Relaxed structures: Fm-3m Co2FeAl(100) on C2/m Al2O3(100)

2 cells of Co2FeAl(100) on 2 of Al2O3(100), with [010] along [001]; the film is strained by +2.9% and −0.6% in the plane and −1.2% along its normal. The learned potential PET-MAD placed the film on the substrate, for up to three pairs of terminations. DFT then relaxed up to 6 Å on each side of the interface, with the rest of the substrate held and the rest of the film rigid, and the same atoms of each slab alone.

The interface (42 Al, 20 Co, 10 Fe and 48 O atoms), relaxed in r2SCAN+rVV10:
120
Lattice="0 5.6097 0 -5.8057 0 0 0 0 50.4" pbc="T T F"
O -4.354 1.139 7.411
O -1.451 1.139 7.411
O -4.355 4.311 7.436
O -1.452 4.311 7.436
Al -2.902 5.534 7.669
Al 0 5.534 7.669
Al -4.354 2.719 8.249
Al -1.451 2.719 8.249
O -5.805 2.703 9.264
O -2.902 2.703 9.264
O -5.805 5.559 9.488
O -2.902 5.559 9.488
Al -4.354 5.522 10.455
Al -1.451 5.522 10.455
Al -5.805 2.798 11.146
Al -2.902 2.798 11.146
O -4.354 3.965 11.239
O -1.451 3.965 11.239
O -4.353 1.454 11.344
O -1.451 1.454 11.344
O -2.903 2.636 13.092
O 0 2.636 13.092
O -2.903 0.106 13.22
O 0 0.106 13.22
Al -4.354 1.284 13.262
Al -1.451 1.284 13.262
Al -2.903 4.162 14.03
Al 0 4.162 14.03
O -4.354 4.113 15.012
O -1.451 4.113 15.012
O -4.354 1.406 15.121
O -1.451 1.406 15.121
Al -2.903 1.357 16.102
Al 0 1.357 16.102
Al -4.354 4.235 16.87
Al -1.451 4.235 16.87
O -2.903 5.413 16.912
O 0 5.413 16.912
O -2.903 2.883 17.04
O 0 2.883 17.04
O -4.354 4.061 18.794
O -1.451 4.061 18.794
O -4.354 1.531 18.922
O -1.451 1.531 18.922
Al -2.903 2.709 18.964
Al 0 2.709 18.964
Al -4.354 5.587 19.732
Al -1.451 5.587 19.732
O -2.903 5.538 20.714
O 0 5.538 20.714
O -2.903 2.831 20.823
O 0 2.831 20.823
Al -4.354 2.782 21.804
Al -1.451 2.782 21.804
Al -2.903 0.05 22.572
Al 0 0.05 22.572
O -4.354 1.228 22.614
O -1.451 1.228 22.614
O -4.354 4.308 22.742
O -1.451 4.308 22.742
O -5.805 5.491 24.506
O -2.901 5.495 24.507
O -5.804 2.956 24.62
O -2.902 2.961 24.618
Al -4.354 4.134 24.665
Al -1.45 4.134 24.665
Al -5.805 1.408 25.448
Al -2.902 1.415 25.448
O -4.353 1.384 26.431
O -1.451 1.384 26.431
O -4.354 4.233 26.53
O -1.451 4.233 26.53
Al -2.903 4.187 27.504
Al 0 4.235 27.505
O 0 0.179 28.335
Al -4.354 1.399 28.319
Al -1.452 1.399 28.319
O -2.903 2.62 28.306
O -2.903 0.104 28.438
O 0 2.696 28.416
Al 0 2.858 30.441
Al -2.903 5.548 30.442
Fe -2.903 2.831 30.516
Fe 0 5.574 30.521
Co -4.354 1.399 31.684
Co -1.451 1.398 31.684
Co -4.354 4.203 31.769
Co -1.452 4.203 31.769
Fe -2.903 0.001 33.233
Al 0 0.009 33.217
Al -2.903 2.787 33.217
Fe 0 2.795 33.233
Co -4.354 1.398 34.578
Co -1.451 1.398 34.578
Co -4.354 4.203 34.577
Co -1.451 4.203 34.577
Fe -2.903 2.8 36.001
Al 0 2.8 36.001
Al -2.903 5.605 36.001
Fe 0 5.605 36.001
Co -4.354 1.398 37.395
Co -1.452 1.398 37.395
Co -4.354 4.203 37.395
Co -1.452 4.203 37.395
Al -2.903 2.8 38.788
Fe 0 2.8 38.788
Fe -2.903 5.605 38.788
Al 0 5.605 38.788
Co -4.354 1.398 40.181
Co -1.452 1.398 40.181
Co -4.354 4.203 40.181
Co -1.452 4.203 40.181
Fe -2.903 2.8 41.574
Al 0 2.8 41.574
Al -2.903 5.605 41.574
Fe 0 5.605 41.574
Co -4.354 1.398 42.968
Co -1.452 1.398 42.968
Co -4.354 4.203 42.968
Co -1.452 4.203 42.968

The strained slab of Fm-3m Co2FeAl(100) alone (10 Al, 20 Co and 10 Fe atoms), relaxed in r2SCAN+rVV10:
40
Lattice="0 5.6097 0 -5.8057 0 0 0 0 25.6" pbc="T T F"
Al -5.804 2.795 6.5
Al -2.901 5.6 6.5
Fe -2.9 2.795 6.584
Fe -5.803 5.6 6.584
Co -4.352 1.393 7.832
Co -1.449 1.393 7.832
Co -4.352 4.197 7.832
Co -1.449 4.198 7.832
Fe -5.803 2.795 9.328
Al -2.901 2.795 9.314
Al -5.803 5.6 9.314
Fe -2.901 5.6 9.328
Co -4.352 1.393 10.688
Co -1.449 1.393 10.688
Co -4.352 4.197 10.688
Co -1.449 4.197 10.688
Al -5.803 2.795 12.103
Fe -2.901 2.795 12.103
Fe -5.803 5.6 12.103
Al -2.901 5.6 12.103
Co -4.352 1.393 13.497
Co -1.449 1.393 13.497
Co -4.352 4.197 13.497
Co -1.449 4.197 13.497
Fe -5.803 2.795 14.89
Al -2.901 2.795 14.89
Al -5.803 5.6 14.89
Fe -2.901 5.6 14.89
Co -4.352 1.393 16.283
Co -1.449 1.393 16.283
Co -4.352 4.197 16.283
Co -1.449 4.197 16.283
Al -5.803 2.795 17.677
Fe -2.901 2.795 17.677
Fe -5.803 5.6 17.677
Al -2.901 5.6 17.677
Co -4.352 1.393 19.07
Co -1.449 1.393 19.07
Co -4.352 4.197 19.07
Co -1.449 4.197 19.07

The interface (42 Al, 20 Co, 10 Fe and 48 O atoms), relaxed in r2SCAN+rVV10:
120
Lattice="0 5.6097 0 -5.8057 0 0 0 0 50.4" pbc="T T F"
O -4.354 1.139 7.449
O -1.451 1.139 7.449
O -4.355 4.311 7.474
O -1.452 4.311 7.474
Al -2.902 5.534 7.708
Al 0 5.534 7.708
Al -4.354 2.719 8.288
Al -1.451 2.719 8.288
O -5.805 2.703 9.303
O -2.902 2.703 9.303
O -5.805 5.559 9.527
O -2.902 5.559 9.527
Al -4.354 5.522 10.493
Al -1.451 5.522 10.493
Al -5.805 2.798 11.185
Al -2.902 2.798 11.185
O -4.354 3.965 11.277
O -1.451 3.965 11.277
O -4.353 1.454 11.383
O -1.451 1.454 11.383
O -2.903 2.636 13.131
O 0 2.636 13.131
O -2.903 0.106 13.259
O 0 0.106 13.259
Al -4.354 1.284 13.301
Al -1.451 1.284 13.301
Al -2.903 4.162 14.069
Al 0 4.162 14.069
O -4.354 4.113 15.05
O -1.451 4.113 15.05
O -4.354 1.406 15.159
O -1.451 1.406 15.159
Al -2.903 1.357 16.141
Al 0 1.357 16.141
Al -4.354 4.235 16.909
Al -1.451 4.235 16.909
O -2.903 5.413 16.951
O 0 5.413 16.951
O -2.903 2.883 17.079
O 0 2.883 17.079
O -4.354 4.061 18.832
O -1.451 4.061 18.832
O -4.354 1.531 18.961
O -1.451 1.531 18.961
Al -2.903 2.709 19.002
Al 0 2.709 19.002
Al -4.354 5.587 19.77
Al -1.451 5.587 19.77
O -2.903 5.538 20.752
O 0 5.538 20.752
O -2.903 2.831 20.861
O 0 2.831 20.861
Al -4.354 2.782 21.843
Al -1.451 2.782 21.843
Al -2.903 0.05 22.611
Al 0 0.05 22.611
O -4.354 1.228 22.653
O -1.451 1.228 22.653
O -4.354 4.308 22.781
O -1.451 4.308 22.781
O -2.903 5.489 24.545
O 0 5.49 24.544
O -2.903 2.959 24.661
O 0 2.959 24.659
Al -4.355 4.134 24.709
Al -1.451 4.133 24.709
Al -5.804 1.409 25.479
Al -2.904 1.409 25.479
O -4.354 1.377 26.46
O -1.452 1.375 26.456
O -4.354 4.235 26.576
O -1.452 4.238 26.576
Al -2.903 4.213 27.557
Al 0 4.213 27.557
Al -4.355 1.401 28.339
Al -1.452 1.401 28.327
O -5.805 0.156 28.411
O -2.904 0.156 28.411
O -2.904 2.649 28.389
O 0 2.649 28.389
Co -2.861 0.012 30.501
Co -0.042 0.012 30.501
Co -2.872 2.791 30.497
Co -0.031 2.791 30.497
Fe -4.354 1.405 32.027
Al -1.452 1.407 32.021
Al -4.354 4.209 31.976
Fe -1.452 4.21 32.051
Co -5.796 0 33.388
Co -2.912 0 33.388
Co -5.796 2.809 33.388
Co -2.913 2.808 33.388
Al -4.354 1.404 34.823
Fe -1.452 1.404 34.808
Fe -4.354 4.209 34.811
Al -1.452 4.209 34.82
Co -2.903 0.002 36.205
Co 0 0.002 36.205
Co -2.903 2.807 36.205
Co 0 2.807 36.205
Fe -4.354 1.404 37.598
Al -1.452 1.404 37.598
Al -4.354 4.209 37.598
Fe -1.452 4.209 37.598
Co -2.903 0.002 38.992
Co 0 0.002 38.992
Co -2.903 2.807 38.992
Co 0 2.807 38.992
Al -4.354 1.404 40.385
Fe -1.452 1.404 40.385
Fe -4.354 4.209 40.385
Al -1.452 4.209 40.385
Co -2.903 0.002 41.778
Co 0 0.002 41.778
Co -2.903 2.807 41.778
Co 0 2.807 41.778
Fe -4.354 1.404 43.172
Al -1.452 1.404 43.172
Al -4.354 4.209 43.172
Fe -1.452 4.209 43.172

The strained slab of Fm-3m Co2FeAl(100) alone (10 Al, 20 Co and 10 Fe atoms), relaxed in r2SCAN+rVV10:
40
Lattice="0 5.6097 0 -5.8057 0 0 0 0 25.6" pbc="T T F"
Co -5.804 2.8 6.406
Co -2.901 2.8 6.406
Co -5.804 5.604 6.406
Co -2.901 5.604 6.406
Fe -4.353 1.397 7.937
Al -1.45 1.397 7.896
Al -4.353 4.202 7.896
Fe -1.45 4.202 7.937
Co -5.805 2.8 9.296
Co -2.901 2.8 9.297
Co -5.804 5.604 9.297
Co -2.902 5.604 9.296
Al -4.353 1.397 10.722
Fe -1.45 1.397 10.711
Fe -4.353 4.202 10.71
Al -1.45 4.202 10.723
Co -5.804 2.8 12.103
Co -2.901 2.8 12.103
Co -5.804 5.604 12.103
Co -2.901 5.604 12.103
Fe -4.353 1.397 13.497
Al -1.45 1.397 13.497
Al -4.353 4.202 13.497
Fe -1.45 4.202 13.497
Co -5.804 2.8 14.89
Co -2.901 2.8 14.89
Co -5.804 5.604 14.89
Co -2.901 5.604 14.89
Al -4.353 1.397 16.283
Fe -1.45 1.397 16.283
Fe -4.353 4.202 16.283
Al -1.45 4.202 16.283
Co -5.804 2.8 17.677
Co -2.901 2.8 17.677
Co -5.804 5.604 17.677
Co -2.901 5.604 17.677
Fe -4.353 1.397 19.07
Al -1.45 1.397 19.07
Al -4.353 4.202 19.07
Fe -1.45 4.202 19.07
